Relaxed structures: Fm-3m Al(110) on P21/c Ca3WO6(10-1)

4 cells of Al(110) on 1 of Ca3WO6(10-1), with [1-10] along [010]; the film is strained by +3.3% and +0.1% in the plane and −0.9% along its normal. The learned potential PET-MAD placed the film on the substrate, for up to three pairs of terminations. DFT then relaxed up to 6 Å on each side of the interface, with the rest of the substrate held and the rest of the film rigid, and the same atoms of each slab alone.

The interface (Al36Ca21O42W7), relaxed in r2SCAN+rVV10:
106
Lattice="5.8114 0 0 0 7.9672 0 0 0 44.8" pbc="T T F"
O 2.366 0.065 6.788
O 1.772 3.934 7.004
O 5.519 5.628 6.98
O 5.457 2.253 7.387
Ca 3.141 6.052 7.427
Ca 3.099 1.993 7.538
Ca 0.332 7.881 7.458
W 0.107 4.007 7.78
O 4.139 4.222 8.592
O 4.166 7.488 9.025
O 0.795 4.114 9.475
O 1.391 7.254 9.489
O 2.544 1.683 9.771
Ca 2.905 3.918 10.439
Ca 5.475 5.966 10.414
W 2.931 7.864 10.416
Ca 0.385 1.935 10.719
O 3.231 6.091 11.119
O 4.498 0.533 11.431
O 4.762 3.484 11.686
O 1.89 0.329 12.031
O 1.604 3.344 12.303
O 0.311 5.707 12.581
Ca 3.253 1.875 13.128
W 0 3.916 13.22
Ca 0 7.899 13.22
Ca 2.558 5.956 13.312
O 5.5 2.125 13.859
O 4.208 4.488 14.137
O 3.922 7.502 14.408
O 1.016 4.33 14.79
O 1.302 7.344 15.062
O 2.595 1.74 15.34
Ca 5.464 5.876 15.887
Ca 2.906 3.933 15.979
W 2.906 7.916 15.979
Ca 0.348 1.99 16.071
O 3.217 6.125 16.618
O 4.51 0.521 16.896
O 4.796 3.536 17.168
O 1.89 0.363 17.549
O 1.604 3.378 17.821
O 0.311 5.741 18.099
Ca 3.253 1.909 18.646
W 0 3.95 18.738
Ca 0 7.933 18.738
Ca 2.558 5.99 18.83
O 5.5 2.159 19.377
O 4.208 4.522 19.655
O 3.922 7.536 19.927
O 1.038 4.376 20.294
O 1.295 7.392 20.582
O 2.602 1.784 20.845
Ca 5.483 5.907 21.41
Ca 0.354 1.907 21.545
Ca 2.921 3.959 21.479
W 2.914 7.957 21.515
O 3.219 6.164 22.153
O 4.519 0.534 22.394
O 4.932 3.742 22.502
O 1.859 0.456 23.032
O 1.806 3.503 23.482
O 0.413 5.735 23.727
W 0.087 3.867 24.096
Ca 5.779 7.865 24.248
Ca 3.202 1.851 24.404
Ca 2.704 5.929 24.387
O 5.614 2.121 24.537
O 4.172 4.259 25.099
O 3.789 7.75 25.243
Al 1.13 4.06 26.942
Al 4.06 4.095 26.883
Al 3.986 7.888 26.974
Al 1.096 7.965 27.177
Al 5.419 2.039 28.24
Al 2.601 2.052 28.176
Al 2.566 5.96 28.319
Al 5.437 5.973 28.351
Al 1.106 3.978 29.735
Al 1.095 0.039 29.812
Al 3.982 0.042 29.787
Al 3.99 3.981 29.796
Al 2.511 2.012 31.169
Al 5.467 2.019 31.165
Al 2.512 5.991 31.175
Al 5.458 5.984 31.178
Al 1.076 0.017 32.644
Al 3.982 0.017 32.644
Al 1.076 4.001 32.644
Al 3.982 4.001 32.644
Al 2.529 2.007 34.06
Al 5.435 2.007 34.06
Al 2.529 5.99 34.06
Al 5.435 5.99 34.06
Al 1.076 0.015 35.414
Al 3.982 0.015 35.414
Al 1.076 3.999 35.414
Al 3.982 3.999 35.414
Al 2.529 2.007 36.876
Al 5.435 2.007 36.876
Al 2.529 5.991 36.876
Al 5.435 5.991 36.876
Al 1.077 0.013 38.158
Al 3.983 0.013 38.158
Al 1.077 3.997 38.158
Al 3.983 3.997 38.158

The strained slab of Fm-3m Al(110) alone (Al36), relaxed in r2SCAN+rVV10:
36
Lattice="5.8114 0 0 0 7.9672 0 0 0 25.6" pbc="T T F"
Al 1.067 0.037 7.139
Al 3.972 0.037 7.139
Al 1.067 4.021 7.139
Al 3.972 4.021 7.139
Al 2.519 2.029 8.419
Al 5.425 2.029 8.419
Al 2.519 6.013 8.419
Al 5.425 6.013 8.419
Al 1.067 0.037 9.908
Al 3.972 0.037 9.908
Al 1.067 4.021 9.908
Al 3.972 4.021 9.908
Al 2.519 2.029 11.307
Al 5.425 2.029 11.307
Al 2.519 6.013 11.307
Al 5.425 6.013 11.307
Al 1.066 0.038 12.795
Al 3.972 0.038 12.795
Al 1.066 4.021 12.795
Al 3.972 4.021 12.795
Al 2.519 2.028 14.211
Al 5.425 2.028 14.211
Al 2.519 6.011 14.211
Al 5.425 6.011 14.211
Al 1.066 0.036 15.565
Al 3.972 0.036 15.565
Al 1.066 4.02 15.565
Al 3.972 4.02 15.565
Al 2.52 2.028 17.028
Al 5.425 2.028 17.028
Al 2.52 6.012 17.028
Al 5.425 6.012 17.028
Al 1.067 0.034 18.309
Al 3.973 0.034 18.309
Al 1.067 4.018 18.309
Al 3.973 4.018 18.309

The interface (Al36Ca21O42W7), relaxed in r2SCAN+rVV10:
106
Lattice="5.8114 0 0 0 7.9672 0 0 0 46.08" pbc="T T F"
O 4.679 3.481 7.091
O 1.676 3.552 7.697
O 0.28 5.779 8.06
W 0.022 3.929 8.36
Ca 3.292 2.327 8.629
Ca 5.709 7.863 8.701
Ca 2.484 5.66 8.887
O 5.578 2.057 9.09
O 3.703 7.559 9.543
O 4.195 4.346 9.577
O 1.029 4.245 10.186
O 1.217 7.358 10.424
O 2.586 1.754 10.72
Ca 5.485 5.728 11.203
Ca 0.319 2.082 11.294
W 2.876 7.927 11.297
Ca 2.878 3.923 11.409
O 3.211 6.125 11.879
O 4.505 0.484 12.14
O 4.776 3.496 12.538
O 1.89 0.329 12.883
O 1.604 3.344 13.154
O 0.311 5.707 13.432
Ca 3.253 1.875 13.979
W 0 3.916 14.071
Ca 0 7.899 14.071
Ca 2.558 5.956 14.164
O 5.5 2.125 14.71
O 4.208 4.488 14.989
O 3.922 7.502 15.26
O 1.016 4.33 15.642
O 1.302 7.344 15.913
O 2.595 1.74 16.191
Ca 5.464 5.876 16.738
Ca 2.906 3.933 16.83
W 2.906 7.916 16.83
Ca 0.348 1.99 16.923
O 3.217 6.125 17.469
O 4.51 0.521 17.748
O 4.796 3.536 18.019
O 1.89 0.363 18.401
O 1.604 3.378 18.672
O 0.311 5.741 18.95
Ca 3.253 1.909 19.497
W 0 3.95 19.589
Ca 0 7.933 19.589
Ca 2.558 5.99 19.682
O 5.5 2.159 20.228
O 4.208 4.522 20.507
O 3.922 7.536 20.778
O 1.045 4.397 21.119
O 1.323 7.439 21.498
O 2.66 1.755 21.755
Ca 2.924 3.957 22.288
Ca 5.468 5.963 22.255
Ca 0.383 1.948 22.379
W 2.959 7.949 22.415
O 3.176 6.128 23.042
O 4.678 0.364 23.159
O 4.933 3.798 23.28
O 1.603 3.326 23.998
O 2.059 0.419 24.082
O 0.33 5.802 24.547
W 0.027 3.916 24.883
Ca 5.809 0.026 25.083
Ca 2.593 5.927 25.263
O 5.32 2.196 25.355
Ca 2.919 2.23 25.555
O 4.3 4.435 26.079
O 1.39 4.111 26.328
Al 4.297 4.27 27.895
Al 1.394 0.138 28.007
Al 4.252 0.072 27.961
Al 1.36 4.151 28.086
Al 2.874 2.189 29.208
Al 5.701 2.169 29.233
Al 2.82 6.106 29.313
Al 5.736 6.121 29.318
Al 1.372 0.19 30.742
Al 4.276 0.169 30.734
Al 1.376 4.119 30.833
Al 4.279 4.133 30.803
Al 2.827 2.134 32.17
Al 5.728 2.133 32.174
Al 2.826 6.151 32.173
Al 5.726 6.152 32.182
Al 1.368 0.16 33.642
Al 4.274 0.16 33.642
Al 1.368 4.144 33.642
Al 4.274 4.144 33.642
Al 2.821 2.15 35.058
Al 5.727 2.15 35.058
Al 2.821 6.134 35.058
Al 5.727 6.134 35.058
Al 1.369 0.158 36.411
Al 4.274 0.158 36.411
Al 1.369 4.142 36.411
Al 4.274 4.142 36.411
Al 2.822 2.15 37.874
Al 5.727 2.15 37.874
Al 2.822 6.134 37.874
Al 5.727 6.134 37.874
Al 1.369 0.156 39.156
Al 4.275 0.156 39.156
Al 1.369 4.14 39.156
Al 4.275 4.14 39.156
